Relaxed structures from a DFT study of Be on Al's site at the top of the slip by 1/6[11-2] on (111) in Al (Fm-3m)

They can include metastable forms and reference structures, such as a clean host or a free molecule. Learned potentials proposed many of the starting structures, and made any amorphous part.

A guest at one site (Al119Be), relaxed in r2SCAN with the slip held:
120
Lattice="8.4746 -4.8928 0 0 9.7857 0 -0.5367 1.3211 23.1766" pbc="T T T"
Al 5.65 -1.631 1.104
Al 1.413 0.816 1.104
Al 4.238 0.816 1.104
Al 7.062 0.815 1.104
Al 0 3.262 1.105
Al 2.825 3.262 1.104
Al 5.65 3.262 1.105
Al 1.412 5.709 1.104
Al 4.237 5.708 1.104
Al 7.062 5.708 1.104
Al 0 8.155 1.105
Al 2.825 8.155 1.104
Al 4.237 -0.815 3.415
Al 7.061 -0.816 3.415
Al 0.001 1.63 3.415
Al 2.826 1.631 3.416
Al 5.65 1.632 3.416
Al 1.412 4.077 3.415
Al 4.238 4.077 3.416
Al 7.063 4.078 3.417
Al -0.001 6.524 3.413
Al 2.824 6.523 3.415
Al 5.65 6.523 3.413
Al 1.412 8.971 3.415
Al 7.062 -2.45 5.724
Al 2.825 0.003 5.733
Al 5.647 0.001 5.731
Al 1.415 2.445 5.732
Al 4.238 2.447 5.733
Al 7.063 2.448 5.732
Al -0.003 4.894 5.726
Al 2.825 4.89 5.731
Al 5.652 4.893 5.732
Al 1.409 7.341 5.724
Al 4.238 7.336 5.726
Al 0.003 9.788 5.735
Al 5.647 -1.634 8.03
Al 7.05 0.822 8.044
Al -0.008 3.262 8.025
Al 5.654 3.264 8.041
Al 1.409 5.707 8.029
Al 4.237 5.695 8.043
Al 7.075 5.71 8.049
Al 2.821 8.148 8.025
Al 0.008 8.165 8.049
Al 1.436 0.829 8.066
Al 4.217 0.828 8.055
Al 2.826 3.239 8.055
Be 2.844 1.642 10.224
Al 4.225 -0.805 10.308
Al 7.058 -0.819 10.342
Al 1.415 4.062 10.308
Al -0.012 6.537 10.349
Al 2.819 6.522 10.342
Al 5.655 6.507 10.349
Al 0.081 1.641 10.36
Al 5.573 1.622 10.357
Al 4.191 4.015 10.357
Al 7.061 4.077 10.363
Al 1.462 9.035 10.359
Al 3.672 0.542 12.602
Al 2.305 2.909 12.602
Al 5.107 -1.925 12.706
Al 7.94 -1.942 12.72
Al 0.854 0.493 12.748
Al 6.525 0.511 12.716
Al 7.943 2.946 12.738
Al 5.132 2.963 12.74
Al 0.887 5.386 12.705
Al 3.705 5.395 12.716
Al 6.523 5.406 12.738
Al 2.288 7.848 12.72
Al 7.937 -3.568 15.046
Al 3.7 -1.111 15.012
Al 6.523 -1.123 15.031
Al 2.295 1.325 15.005
Al 5.104 1.316 15.022
Al 7.94 1.315 15.036
Al 0.888 3.76 15.011
Al 3.692 3.762 15.022
Al 6.526 3.768 15.049
Al 2.289 6.211 15.031
Al 5.109 6.219 15.036
Al 0.878 8.658 15.046
Al 6.523 -2.755 17.346
Al 2.291 -0.306 17.339
Al 5.112 -0.309 17.341
Al 7.941 -0.314 17.338
Al 0.88 2.137 17.339
Al 3.7 2.136 17.34
Al 6.524 2.133 17.342
Al 2.288 4.582 17.341
Al 5.108 4.583 17.342
Al 0.876 7.027 17.346
Al 3.699 7.034 17.338
Al 7.938 4.583 17.35
Al 5.112 -1.941 19.656
Al 7.939 -1.941 19.656
Al 0.877 0.506 19.656
Al 3.701 0.506 19.657
Al 6.526 0.504 19.655
Al 2.289 2.952 19.657
Al 5.113 2.952 19.655
Al 7.937 2.951 19.658
Al 0.875 5.398 19.656
Al 3.7 5.399 19.655
Al 6.524 5.398 19.657
Al 2.288 7.846 19.655
Al 7.938 -3.572 21.967
Al 3.7 -1.125 21.968
Al 6.526 -1.126 21.967
Al 2.288 1.321 21.967
Al 5.113 1.321 21.966
Al 7.938 1.32 21.968
Al 0.876 3.767 21.968
Al 3.701 3.768 21.967
Al 6.525 3.767 21.968
Al 2.288 6.214 21.967
Al 5.112 6.214 21.968
Al 0.876 8.661 21.967

A guest at one site (Al119Be), relaxed in r2SCAN with the slip held:
120
Lattice="8.4746 -4.8928 0 0 9.7857 0 -0.5367 1.3211 23.1766" pbc="T T T"
Al 5.648 -1.63 1.108
Al 1.413 0.816 1.107
Al 4.237 0.816 1.108
Al 7.062 0.815 1.105
Al 0 3.261 1.108
Al 2.825 3.261 1.108
Al 5.651 3.263 1.108
Al 1.412 5.707 1.108
Al 4.237 5.708 1.105
Al 7.063 5.708 1.108
Al 0 8.155 1.108
Al 2.824 8.155 1.108
Al 4.233 -0.813 3.422
Al 7.061 -0.815 3.414
Al 0.002 1.63 3.423
Al 2.823 1.63 3.422
Al 5.65 1.631 3.414
Al 1.412 4.072 3.422
Al 4.238 4.078 3.414
Al 7.067 4.08 3.422
Al 0 6.523 3.414
Al 2.825 6.523 3.414
Al 5.649 6.524 3.414
Al 1.412 8.973 3.423
Al 7.059 -2.445 5.72
Al 5.642 0.004 5.727
Al 4.241 2.449 5.72
Al 7.069 2.451 5.727
Al 0 4.885 5.726
Al 2.824 4.885 5.727
Al 5.657 4.896 5.727
Al 1.412 7.336 5.72
Al 4.231 7.343 5.726
Al 2.801 0.014 5.757
Al 1.413 2.418 5.757
Al 0.025 9.8 5.76
Al 5.649 -1.632 8.025
Be 1.415 0.817 7.992
Al 4.189 0.816 8.022
Al 7.061 0.817 8.026
Al 0.024 3.22 8.02
Al 2.801 3.22 8.022
Al 5.651 3.262 8.027
Al 1.411 5.708 8.024
Al 4.238 5.707 8.026
Al 7.11 5.707 8.024
Al 0.023 8.197 8.024
Al 2.801 8.196 8.019
Al 4.238 -0.82 10.335
Al 7.067 -0.817 10.326
Al 0.028 1.619 10.284
Al 2.797 1.615 10.29
Al 5.638 1.627 10.333
Al 1.409 4.08 10.335
Al 4.228 4.07 10.333
Al 7.063 4.078 10.343
Al 0.002 6.535 10.334
Al 2.827 6.529 10.326
Al 5.661 6.519 10.334
Al 1.416 9 10.284
Al 5.113 -1.94 12.718
Al 7.943 -1.95 12.7
Al 0.873 0.504 12.698
Al 3.699 0.513 12.708
Al 6.526 0.503 12.717
Al 2.294 2.947 12.708
Al 5.116 2.954 12.721
Al 7.936 2.95 12.724
Al 0.876 5.398 12.718
Al 3.699 5.401 12.716
Al 6.523 5.398 12.725
Al 2.283 7.854 12.7
Al 7.94 -3.572 15.033
Al 3.699 -1.124 15.032
Al 6.528 -1.127 15.032
Al 2.287 1.32 15.033
Al 5.113 1.32 15.036
Al 7.938 1.32 15.038
Al 0.876 3.766 15.031
Al 3.699 3.768 15.036
Al 6.525 3.767 15.041
Al 2.288 6.217 15.032
Al 5.112 6.215 15.038
Al 0.877 8.662 15.033
Al 6.526 -2.756 17.346
Al 2.288 -0.309 17.346
Al 5.113 -0.311 17.345
Al 7.938 -0.311 17.346
Al 0.876 2.137 17.347
Al 3.7 2.136 17.346
Al 6.525 2.136 17.348
Al 2.288 4.583 17.345
Al 5.112 4.583 17.348
Al 7.939 4.583 17.347
Al 0.876 7.03 17.346
Al 3.7 7.03 17.346
Al 5.113 -1.941 19.66
Al 7.938 -1.941 19.661
Al 0.876 0.506 19.66
Al 3.701 0.506 19.659
Al 6.525 0.505 19.66
Al 2.288 2.952 19.66
Al 5.113 2.952 19.661
Al 7.938 2.952 19.66
Al 0.876 5.398 19.66
Al 3.7 5.398 19.66
Al 6.526 5.399 19.66
Al 2.288 7.845 19.66
Al 7.938 -3.572 21.97
Al 3.701 -1.125 21.971
Al 6.525 -1.125 21.972
Al 2.288 1.321 21.97
Al 5.113 1.321 21.971
Al 7.938 1.321 21.971
Al 0.876 3.767 21.97
Al 3.701 3.768 21.972
Al 6.526 3.768 21.971
Al 2.288 6.214 21.971
Al 5.113 6.214 21.971
Al 0.876 8.66 21.971

A guest at one site (Al119Be), relaxed in r2SCAN with the slip held:
120
Lattice="8.4746 -4.8928 0 0 9.7857 0 -0.5367 1.3211 23.1766" pbc="T T T"
Al 5.649 -1.63 1.108
Al 1.412 0.818 1.117
Al 4.232 0.818 1.116
Al 7.062 0.816 1.108
Al 0.002 3.261 1.117
Al 2.822 3.26 1.117
Al 5.65 3.262 1.107
Al 1.412 5.702 1.116
Al 4.238 5.709 1.108
Al 7.067 5.711 1.116
Al 0 8.154 1.108
Al 2.825 8.154 1.107
Al 4.231 -0.811 3.416
Al 7.059 -0.814 3.41
Al 5.642 1.635 3.416
Al 4.24 4.079 3.41
Al 7.069 4.082 3.416
Al 0.001 6.515 3.415
Al 2.824 6.515 3.415
Al 5.657 6.528 3.416
Al 1.413 8.967 3.41
Al 0.025 1.646 3.451
Al 2.799 1.645 3.451
Al 1.412 4.048 3.451
Al 7.11 -2.447 5.714
Al 2.801 0.042 5.714
Al 5.65 0 5.715
Be 1.412 2.446 5.715
Al 4.189 2.446 5.715
Al 7.062 2.446 5.715
Al 0.024 4.851 5.715
Al 2.801 4.851 5.715
Al 5.65 4.893 5.715
Al 1.412 7.339 5.715
Al 4.237 7.339 5.715
Al 0.024 9.827 5.714
Al 5.658 -1.635 8.012
Al 1.412 0.845 7.974
Al 4.24 0.814 8.018
Al 7.07 0.81 8.012
Al 0.026 3.247 7.974
Al 2.799 3.247 7.974
Al 5.642 3.258 8.012
Al 1.412 5.712 8.018
Al 4.23 5.703 8.012
Al 7.059 5.707 8.018
Al 0.001 8.164 8.012
Al 2.824 8.164 8.012
Al 4.238 -0.816 10.331
Al 7.068 -0.818 10.322
Al 0.003 1.633 10.321
Al 2.822 1.632 10.321
Al 5.649 1.631 10.33
Al 1.412 4.075 10.321
Al 4.231 4.074 10.322
Al 7.062 4.077 10.331
Al 0 6.525 10.331
Al 2.825 6.524 10.33
Al 5.65 6.524 10.332
Al 1.413 8.977 10.322
Al 5.113 -1.941 12.72
Al 7.938 -1.942 12.717
Al 0.875 0.506 12.717
Al 3.7 0.507 12.717
Al 6.526 0.504 12.716
Al 2.288 2.952 12.717
Al 5.113 2.953 12.718
Al 7.938 2.952 12.72
Al 0.877 5.397 12.717
Al 3.701 5.398 12.718
Al 6.526 5.398 12.72
Al 2.287 7.846 12.716
Al 7.938 -3.572 15.039
Al 3.7 -1.125 15.039
Al 6.526 -1.125 15.038
Al 2.288 1.321 15.039
Al 5.113 1.321 15.038
Al 7.938 1.321 15.038
Al 0.876 3.767 15.039
Al 3.701 3.767 15.039
Al 6.525 3.767 15.04
Al 2.288 6.214 15.038
Al 5.113 6.214 15.039
Al 0.876 8.66 15.038
Al 3.701 2.137 17.35
Al 6.526 -2.756 17.35
Al 2.288 -0.31 17.35
Al 5.113 -0.31 17.35
Al 7.938 -0.31 17.35
Al 0.876 2.137 17.35
Al 6.525 2.136 17.351
Al 2.288 4.583 17.35
Al 5.113 4.583 17.351
Al 7.938 4.583 17.35
Al 0.876 7.029 17.35
Al 3.7 7.029 17.351
Al 5.113 -1.941 19.664
Al 7.938 -1.941 19.664
Al 0.876 0.505 19.665
Al 3.7 0.506 19.664
Al 6.525 0.506 19.665
Al 2.288 2.952 19.664
Al 5.113 2.952 19.665
Al 7.938 2.952 19.664
Al 0.876 5.398 19.664
Al 3.701 5.399 19.665
Al 6.526 5.399 19.665
Al 2.288 7.845 19.664
Al 7.938 -3.571 21.975
Al 3.701 -1.125 21.972
Al 6.526 -1.125 21.975
Al 2.288 1.322 21.975
Al 5.112 1.322 21.975
Al 7.938 1.32 21.975
Al 0.876 3.768 21.975
Al 3.7 3.768 21.975
Al 6.526 3.768 21.972
Al 2.288 6.213 21.975
Al 5.114 6.215 21.974
Al 0.876 8.659 21.975

A guest at one site (Al119Be), relaxed in r2SCAN with the slip held:
120
Lattice="8.4746 -4.8928 0 0 9.7857 0 -0.5367 1.3211 23.1766" pbc="T T T"
Al 5.643 -1.626 1.109
Al 1.438 0.83 1.145
Al 4.212 0.83 1.145
Al 7.055 0.819 1.109
Al 2.825 3.232 1.145
Al -0.003 3.263 1.104
Al 5.652 3.263 1.104
Al 1.413 5.7 1.109
Al 4.237 5.7 1.109
Al 7.07 5.712 1.11
Al 0.007 8.16 1.11
Al 2.825 8.151 1.104
Al 4.213 -0.774 3.405
Al 7.062 -0.815 3.405
Al 0.048 1.631 3.405
Be 2.825 1.631 3.405
Al 5.601 1.631 3.405
Al 1.436 4.036 3.405
Al 4.213 4.036 3.405
Al 7.062 4.077 3.405
Al 0 6.524 3.405
Al 2.825 6.524 3.405
Al 5.65 6.523 3.405
Al 1.437 9.012 3.405
Al 7.07 -2.45 5.704
Al 2.825 0.029 5.668
Al 5.653 -0.002 5.71
Al 1.438 2.432 5.668
Al 4.212 2.432 5.668
Al 7.055 2.443 5.703
Al 0.007 4.888 5.704
Al 2.825 4.896 5.71
Al 5.643 4.888 5.703
Al 1.413 7.348 5.704
Al 4.237 7.348 5.704
Al -0.003 9.784 5.71
Al 5.651 -1.631 8.013
Al 1.415 0.817 8.004
Al 4.235 0.817 8.004
Al 7.063 0.815 8.013
Al 0.005 3.259 8.005
Al 2.825 3.259 8.004
Al 5.644 3.259 8.005
Al 1.412 5.709 8.013
Al 4.237 5.709 8.013
Al 7.062 5.708 8.013
Al -0.001 8.154 8.013
Al 2.825 8.161 8.005
Al 4.237 -0.815 10.331
Al 7.063 -0.816 10.331
Al 0.001 1.631 10.33
Al 2.825 1.631 10.331
Al 5.649 1.631 10.33
Al 1.413 4.077 10.331
Al 4.237 4.077 10.33
Al 7.061 4.077 10.331
Al 0 6.524 10.334
Al 2.825 6.525 10.331
Al 5.65 6.524 10.334
Al 1.413 8.971 10.331
Al 5.113 -1.941 12.722
Al 7.938 -1.941 12.721
Al 0.876 0.506 12.721
Al 3.7 0.506 12.722
Al 6.525 0.506 12.721
Al 2.288 2.952 12.722
Al 5.113 2.952 12.721
Al 7.938 2.952 12.722
Al 0.876 5.398 12.721
Al 3.701 5.398 12.721
Al 6.526 5.398 12.722
Al 2.288 7.845 12.721
Al 7.938 -3.572 15.043
Al 3.701 -1.125 15.043
Al 6.526 -1.125 15.043
Al 2.288 1.321 15.042
Al 5.113 1.321 15.042
Al 7.938 1.321 15.043
Al 0.876 3.767 15.043
Al 3.7 3.767 15.043
Al 6.525 3.767 15.043
Al 2.288 6.214 15.043
Al 5.113 6.214 15.043
Al 0.876 8.66 15.043
Al 6.526 -2.756 17.354
Al 2.288 -0.31 17.355
Al 5.113 -0.31 17.355
Al 7.938 -0.31 17.355
Al 0.876 2.137 17.355
Al 3.7 2.137 17.355
Al 6.525 2.136 17.355
Al 2.288 4.582 17.355
Al 5.113 4.583 17.355
Al 7.938 4.583 17.355
Al 0.876 7.029 17.355
Al 3.7 7.029 17.355
Al 5.113 -1.941 19.666
Al 7.938 -1.941 19.669
Al 0.876 0.506 19.669
Al 3.7 0.506 19.669
Al 6.524 0.506 19.669
Al 2.288 2.952 19.669
Al 5.112 2.952 19.669
Al 7.938 2.952 19.666
Al 0.876 5.398 19.669
Al 3.701 5.398 19.669
Al 6.527 5.399 19.668
Al 2.288 7.843 19.669
Al 7.943 -3.569 21.984
Al 3.701 -1.126 21.975
Al 6.525 -1.125 21.975
Al 2.288 1.324 21.985
Al 5.108 1.324 21.983
Al 7.937 1.321 21.975
Al 0.878 3.766 21.984
Al 3.698 3.766 21.984
Al 6.526 3.768 21.975
Al 2.288 6.208 21.983
Al 5.114 6.214 21.975
Al 0.876 8.659 21.975

A guest at one site (Al119Be), relaxed in r2SCAN with the slip held:
120
Lattice="8.4746 -4.8928 0 0 9.7857 0 -0.5367 1.3211 23.1766" pbc="T T T"
Al 5.65 -1.631 1.099
Be 1.413 0.816 1.101
Al 4.189 0.815 1.099
Al 7.062 0.816 1.099
Al 0.024 3.22 1.099
Al 2.801 3.22 1.099
Al 5.65 3.262 1.099
Al 1.412 5.708 1.099
Al 4.237 5.708 1.099
Al 7.11 5.708 1.099
Al 0.024 8.196 1.099
Al 2.801 8.196 1.099
Al 4.24 -0.817 3.4
Al 7.069 -0.82 3.394
Al 0.026 1.616 3.359
Al 2.799 1.616 3.359
Al 5.642 1.627 3.394
Al 1.412 4.081 3.4
Al 4.23 4.072 3.394
Al 7.059 4.076 3.4
Al 0.001 6.532 3.394
Al 2.824 6.532 3.394
Al 5.657 6.52 3.394
Al 1.413 9 3.359
Al 7.067 -2.449 5.697
Al 2.822 0.001 5.697
Al 5.65 0 5.705
Al 1.412 2.443 5.697
Al 4.232 2.443 5.697
Al 7.062 2.446 5.705
Al 0 4.894 5.706
Al 2.825 4.894 5.705
Al 5.649 4.892 5.706
Al 1.412 7.345 5.697
Al 4.238 7.339 5.706
Al 0.002 9.787 5.697
Al 5.651 -1.632 8.013
Al 1.412 0.815 8.013
Al 4.237 0.815 8.013
Al 7.062 0.816 8.016
Al 0.001 3.262 8.013
Al 2.824 3.262 8.013
Al 5.649 3.261 8.014
Al 1.412 5.71 8.013
Al 4.237 5.708 8.016
Al 7.063 5.708 8.013
Al 0 8.155 8.013
Al 2.825 8.155 8.013
Al 4.238 -0.815 10.334
Al 7.062 -0.816 10.335
Al 0 1.631 10.335
Al 2.825 1.631 10.335
Al 5.649 1.631 10.336
Al 1.413 4.077 10.334
Al 4.237 4.077 10.335
Al 7.062 4.077 10.334
Al 0 6.524 10.335
Al 2.825 6.524 10.335
Al 5.65 6.524 10.335
Al 1.413 8.971 10.335
Al 5.113 -1.941 12.726
Al 7.938 -1.941 12.726
Al 0.876 0.506 12.725
Al 3.701 0.506 12.725
Al 6.526 0.505 12.726
Al 2.288 2.952 12.725
Al 5.113 2.952 12.726
Al 7.938 2.952 12.725
Al 0.876 5.398 12.725
Al 3.701 5.398 12.726
Al 6.525 5.398 12.725
Al 2.288 7.845 12.726
Al 7.938 -3.572 15.047
Al 3.701 -1.125 15.047
Al 6.525 -1.125 15.048
Al 2.288 1.321 15.047
Al 5.113 1.321 15.047
Al 7.938 1.321 15.047
Al 0.876 3.767 15.047
Al 3.701 3.768 15.048
Al 6.526 3.768 15.047
Al 2.288 6.214 15.047
Al 5.113 6.214 15.047
Al 0.876 8.66 15.048
Al 6.526 -2.756 17.359
Al 2.288 -0.31 17.359
Al 5.112 -0.309 17.359
Al 7.938 -0.31 17.359
Al 0.876 2.137 17.359
Al 3.7 2.137 17.359
Al 6.525 2.137 17.356
Al 2.288 4.582 17.359
Al 5.114 4.584 17.359
Al 7.938 4.583 17.359
Al 0.876 7.028 17.359
Al 3.701 7.029 17.356
Al 5.112 -1.94 19.669
Al 7.941 -1.942 19.678
Al 0.876 0.509 19.678
Al 3.695 0.509 19.677
Al 6.525 0.506 19.669
Al 2.286 2.951 19.678
Al 5.114 2.952 19.669
Al 7.938 2.951 19.669
Al 0.876 5.392 19.677
Al 3.701 5.399 19.669
Al 6.531 5.402 19.678
Al 2.288 7.844 19.669
Al 7.964 -3.557 22.013
Al 3.694 -1.121 21.977
Al 6.523 -1.124 21.971
Al 2.263 1.336 22.013
Al 5.105 1.325 21.977
Al 7.939 1.313 21.977
Al 0.876 3.738 22.013
Al 3.703 3.769 21.971
Al 6.532 3.772 21.977
Al 2.287 6.206 21.977
Al 5.121 6.218 21.977
Al 0.876 8.657 21.971
